Relaxed structures from a DFT study of these cases:
- cleavage on the (311) plane of Al (Fm-3m)
- the (311) surface of Al (Fm-3m); cut between atomic planes 1.20 Å apart

They can include metastable forms, forms that only their symmetry keeps from distorting, and reference structures, such as a clean host or a free molecule. Many lattices were held, and may come from another functional. Learned potentials proposed many of the starting structures, and made any amorphous part.

A slab (13 Al atoms), relaxed in r2SCAN with the first 3 atoms held:
13
Lattice="2.82 0 0 1.41 4.6765 0 0 0 26.9" pbc="T T F"
Al 1.41 1.276 12.262
Al 1.41 3.827 13.465
Al 2.82 1.701 14.667
Al 2.82 2.585 6.338
Al 1.41 0.448 7.397
Al 1.41 2.988 8.717
Al 2.82 0.843 9.854
Al 2.82 3.399 11.082
Al 2.82 4.255 15.848
Al 1.41 2.134 17.076
Al 1.41 4.665 18.213
Al 2.82 2.529 19.533
Al 1.41 0.392 20.592
